Relaxed structures: Fm-3m BaTe(100) on Pnma SrY2O4(001)

3 cells of BaTe(100) on 2 of SrY2O4(001), with [001] along [010]; the film is strained by −3.0% and −4.8% in the plane and +0.8% along its normal. The learned potential PET-MAD placed the film on the substrate, for up to three pairs of terminations. DFT then relaxed up to 6 Å on each side of the interface, with the rest of the substrate held and the rest of the film rigid, and the same atoms of each slab alone.

The interface (18 Ba, 64 O, 16 Sr, 18 Te and 32 Y atoms), relaxed in r2SCAN+rVV10:
148
Lattice="-6.8076 0 0 -3.4038 -10.0304 0 0 0 56" pbc="T T F"
O -5.955 -0.317 6.63
O -2.552 -0.317 6.63
O -7.659 -7.224 7.216
O -4.255 -7.224 7.216
Sr -5.958 -2.511 7.384
Sr -2.555 -2.511 7.384
Y -7.658 -9.407 7.558
Y -4.254 -9.407 7.558
Y -5.956 -6.036 7.769
Y -2.553 -6.036 7.769
O -7.663 -4.363 7.865
O -4.259 -4.363 7.865
O -4.256 -1.494 8.887
O -0.852 -1.494 8.887
O -9.361 -8.844 9.251
O -5.958 -8.844 9.251
O -5.958 -5.775 9.915
O -2.554 -5.775 9.915
Y -7.66 -4.23 10.312
Y -4.256 -4.23 10.312
Y -5.956 -0.794 10.322
Y -2.552 -0.794 10.322
Sr -7.659 -7.63 10.704
Sr -4.255 -7.63 10.704
O -5.958 -2.952 11.114
O -2.554 -2.952 11.114
O -4.255 -0.149 11.556
O -0.851 -0.149 11.556
O -7.659 -5.164 12.354
O -4.255 -5.164 12.354
O -9.361 -7.908 12.839
O -5.957 -7.908 12.839
Sr -7.659 -2.53 13.144
Sr -4.255 -2.53 13.144
Y -7.659 -9.252 13.598
Y -4.255 -9.252 13.598
Y -5.957 -5.788 13.612
Y -2.553 -5.788 13.612
O -5.957 -0.751 14.005
O -2.553 -0.751 14.005
O -5.957 -3.746 14.695
O -2.553 -3.746 14.695
O -7.659 -6.284 15.16
O -4.255 -6.284 15.16
O -7.659 -9.28 15.849
O -4.255 -9.28 15.849
Y -7.659 -4.243 16.242
Y -4.255 -4.243 16.242
Y -5.957 -0.778 16.256
Y -2.553 -0.778 16.256
Sr -5.957 -7.5 16.71
Sr -2.553 -7.5 16.71
O -4.255 -2.122 17.015
O -0.851 -2.122 17.015
O -5.957 -4.866 17.5
O -2.553 -4.866 17.5
O -9.361 -9.882 18.298
O -5.957 -9.882 18.298
O -7.659 -7.137 18.784
O -4.255 -7.137 18.784
Sr -5.957 -2.485 19.088
Sr -2.553 -2.485 19.088
Y -5.957 -5.794 19.542
Y -2.553 -5.794 19.542
Y -7.659 -9.258 19.557
Y -4.255 -9.258 19.557
O -7.659 -4.264 19.949
O -4.255 -4.264 19.949
O -4.255 -1.269 20.639
O -0.851 -1.269 20.639
O -9.361 -8.762 21.104
O -5.957 -8.762 21.104
O -5.957 -5.766 21.794
O -2.553 -5.766 21.794
Y -7.659 -4.237 22.201
Y -4.255 -4.237 22.201
Y -5.957 -0.772 22.186
Y -2.553 -0.772 22.186
Sr -7.659 -7.545 22.654
Sr -4.255 -7.545 22.654
O -5.957 -2.893 22.959
O -2.553 -2.893 22.959
O -4.255 -0.149 23.445
O -0.851 -0.149 23.445
O -4.255 -5.251 24.161
O -7.659 -5.208 24.201
O -9.383 -7.963 24.7
O -5.936 -7.963 24.7
Sr -4.256 -2.565 25.027
Sr -7.659 -2.537 25.159
Y -5.947 -5.817 25.419
Y -2.564 -5.817 25.418
Y -4.256 -9.263 25.474
Y -7.659 -9.239 25.487
O -5.949 -0.72 25.931
O -2.562 -0.72 25.931
O -5.858 -3.86 26.483
O -2.654 -3.86 26.484
O -7.659 -6.396 26.905
O -4.256 -6.425 26.983
O -7.659 -9.306 27.757
O -0.852 -2.128 27.935
Y -7.66 -4.293 27.999
O -4.256 -9.299 28.081
Y -5.956 -0.868 28.115
Y -2.555 -0.869 28.115
Y -4.256 -4.357 28.15
Sr -9.333 -7.445 28.462
Sr -5.987 -7.443 28.464
O -4.257 -2.162 28.816
O -6.067 -5.14 29.198
O -2.445 -5.142 29.199
Te -7.666 -8.932 31.234
Ba -7.666 -5.442 31.463
Ba -4.263 -2.408 31.5
Te -0.859 -2.099 31.483
Te -4.262 -5.752 32.023
Ba -4.262 -8.948 32.066
Ba -0.863 -2.254 35.198
Te -4.267 -2.17 35.157
Ba -7.67 -8.874 35.253
Te -7.67 -5.562 35.26
Ba -4.266 -5.528 35.35
Te -4.267 -8.928 35.397
Te -7.671 -8.902 38.817
Ba -4.267 -8.902 38.817
Ba -7.671 -5.558 38.817
Te -4.267 -5.558 38.817
Ba -4.267 -2.215 38.817
Te -0.864 -2.215 38.817
Ba -7.671 -8.902 42.356
Te -4.267 -8.902 42.356
Te -7.671 -5.558 42.356
Ba -4.267 -5.558 42.356
Te -4.267 -2.215 42.356
Ba -0.864 -2.215 42.356
Te -7.665 -8.896 45.882
Ba -4.264 -8.898 45.905
Ba -7.668 -5.555 45.905
Te -4.262 -5.552 45.882
Ba -4.264 -2.211 45.905
Te -0.858 -2.209 45.882
Ba -7.668 -8.897 49.335
Ba -4.264 -5.553 49.335
Ba -0.86 -2.21 49.335
Te -4.261 -8.895 49.426
Te -7.665 -5.551 49.426
Te -4.261 -2.208 49.426

The strained slab of Fm-3m BaTe(100) alone (18 Ba and 18 Te atoms), relaxed in r2SCAN+rVV10:
36
Lattice="-6.8076 0 0 -3.4038 -10.0304 0 0 0 30.72" pbc="T T F"
Te -7.676 -8.894 6.521
Te -4.27 -5.549 6.519
Te -0.871 -2.206 6.526
Ba -4.274 -8.895 6.613
Ba -7.677 -5.552 6.605
Ba -4.277 -2.209 6.622
Ba -7.682 -8.897 10.039
Ba -4.273 -5.554 10.039
Ba -0.874 -2.212 10.043
Te -4.276 -8.896 10.068
Te -7.674 -5.552 10.063
Te -4.276 -2.209 10.074
Te -7.682 -8.901 13.592
Ba -4.278 -8.901 13.592
Ba -7.682 -5.558 13.592
Te -4.278 -5.558 13.592
Ba -4.278 -2.214 13.592
Te -0.874 -2.214 13.592
Ba -7.682 -8.901 17.131
Te -4.278 -8.901 17.131
Te -7.682 -5.558 17.131
Ba -4.278 -5.558 17.131
Te -4.278 -2.214 17.131
Ba -0.874 -2.214 17.131
Te -7.676 -8.895 20.657
Ba -4.275 -8.898 20.68
Ba -7.679 -5.555 20.68
Te -4.272 -5.552 20.657
Ba -4.275 -2.211 20.68
Te -0.868 -2.208 20.657
Ba -7.678 -8.896 24.11
Ba -4.274 -5.553 24.11
Ba -0.871 -2.209 24.11
Te -4.272 -8.894 24.201
Te -7.676 -5.551 24.201
Te -4.272 -2.207 24.201
